Relaxed crystal structures

NaSn3Ge2 (P-421m), relaxed in r2SCAN:
{"group": "P-42_1m", "cell": {"a": 6.081, "c": 8.423}, "sites": [["Na", "2c", 0, 0.5, 0.1974], ["Sn", "2a", 0, 0, 0], ["Sn", "4e", 0.2327, 0.7327, 0.5167], ["Ge", "4e", 0.1467, 0.6467, 0.8293]]}

NaInSn3 (P2/m), relaxed in r2SCAN:
{"group": "P2/m", "cell": {"a": 9.106, "b": 4.768, "c": 8.127, "beta": 115.66}, "sites": [["Sn", "2m", 0.1607, 0, 0.1526], ["Sn", "2m", 0.3234, 0, 0.9127], ["In", "2n", 0.162, 0.5, 0.7246], ["Sn", "2n", 0.8203, 0.5, 0.6336], ["Na", "2n", 0.5271, 0.5, 0.7564]]}

NaSn (R-3), relaxed in r2SCAN:
{"group": "R-3", "cell": {"a": 13.931, "c": 6.317}, "sites": [["Sn", "18f", 0.2775, 0.2289, 0.2472], ["Na", "18f", 0.0371, 0.1856, 0.2734]]}

Na2Sn3 (P21/m), relaxed in r2SCAN:
{"group": "P2_1/m", "cell": {"a": 8.452, "b": 4.61, "c": 8.417, "beta": 100.6}, "sites": [["Sn", "2e", 0.064, 0.25, 0.9281], ["Sn", "2e", 0.4178, 0.25, 0.0644], ["Sn", "2e", 0.9319, 0.25, 0.5758], ["Na", "2e", 0.3999, 0.75, 0.3155], ["Na", "2e", 0.7641, 0.25, 0.234]]}

Na2ZnSn (P1), relaxed in r2SCAN:
{"group": "P1", "cell": {"a": 8.001, "b": 8.492, "c": 8.424, "alpha": 117.3, "beta": 111.96, "gamma": 115.39}, "sites": [["Zn", "1a", 0.548, 0.175, 0.985], ["Sn", "1a", 1.0458, 0.5605, 0.215], ["Sn", "1a", 0.166, 1.0222, 0.5748], ["Sn", "1a", 0.49, 0.851, 0.0109], ["Zn", "1a", 0.0456, 0.484, 0.8667], ["Zn", "1a", 0.841, 0.0702, 0.482], ["Na", "1a", 0.4013, 0.4691, 0.1222], ["Na", "1a", 0.1401, 0.3368, 0.4188], ["Na", "1a", 0.4315, 0.0745, 0.3721], ["Na", "1a", 0.7171, 0.6206, 0.9574], ["Na", "1a", 0.9512, 0.6258, 0.5895], ["Na", "1a", 0.6732, 0.9559, 0.7232]]}

Na2SnGe (P1), relaxed in r2SCAN:
{"group": "P1", "cell": {"a": 7.972, "b": 8.02, "c": 8.014, "alpha": 113.99, "beta": 113.98, "gamma": 113.74}, "sites": [["Ge", "1a", 0.548, 0.175, 0.985], ["Sn", "1a", 1.0299, 0.4927, 0.1514], ["Sn", "1a", 0.2194, 1.005, 0.5065], ["Sn", "1a", 0.4987, 0.7869, -0.0405], ["Ge", "1a", 0.0024, 0.4385, 0.7607], ["Ge", "1a", 0.8305, -0.0191, 0.4579], ["Na", "1a", 0.3482, 0.4076, 0.0531], ["Na", "1a", 0.1014, 0.2866, 0.3889], ["Na", "1a", 0.4478, 0.0778, 0.2844], ["Na", "1a", 0.7249, 0.5693, 0.8705], ["Na", "1a", 0.9334, 0.662, 0.5498], ["Na", "1a", 0.6055, 0.8969, 0.6583]]}

Na5Sn6 (P1), relaxed in r2SCAN:
{"group": "P1", "cell": {"a": 8.27, "b": 8.352, "c": 8.089, "alpha": 114.44, "beta": 112.62, "gamma": 114.76}, "sites": [["Sn", "1a", 0.5247, 0.1986, 0.0183], ["Sn", "1a", 0.025, 0.5491, 0.2241], ["Sn", "1a", 0.1837, 0.0282, 0.5356], ["Sn", "1a", 0.4635, 0.8017, 0.97], ["Sn", "1a", 0.9798, 0.4799, 0.8086], ["Sn", "1a", 0.7736, 0.9784, 0.4787], ["Na", "1a", 0.2959, 0.4144, 0.0945], ["Na", "1a", 0.0706, 0.3007, 0.4073], ["Na", "1a", 0.4145, 0.0848, 0.3192], ["Na", "1a", 0.6857, 0.5875, 0.9209], ["Na", "1a", 0.896, 0.6999, 0.5944]]}

Na2Sn2Sb (P-1), relaxed in r2SCAN:
{"group": "P-1", "cell": {"a": 8.089, "b": 8.191, "c": 7.861, "alpha": 114.38, "beta": 109.22, "gamma": 116.84}, "sites": [["Sn", "2i", 0.4983, 0.1783, 0.0079], ["Sb", "2i", -0.0004, 0.5213, 0.1973], ["Sn", "2i", 0.2154, 0.0264, 0.5262], ["Na", "2i", 0.2932, 0.412, 0.0823], ["Na", "2i", 0.1428, 0.3368, 0.4356]]}

NaTlSn2 (C2221), relaxed in r2SCAN:
{"group": "C222_1", "cell": {"a": 6.641, "b": 11.639, "c": 6.495}, "sites": [["Tl", "4b", 0, 0.2402, 0.25], ["Sn", "8c", 0.648, 0.1154, 0.4169], ["Na", "4a", 0.8425, 0, 0]]}
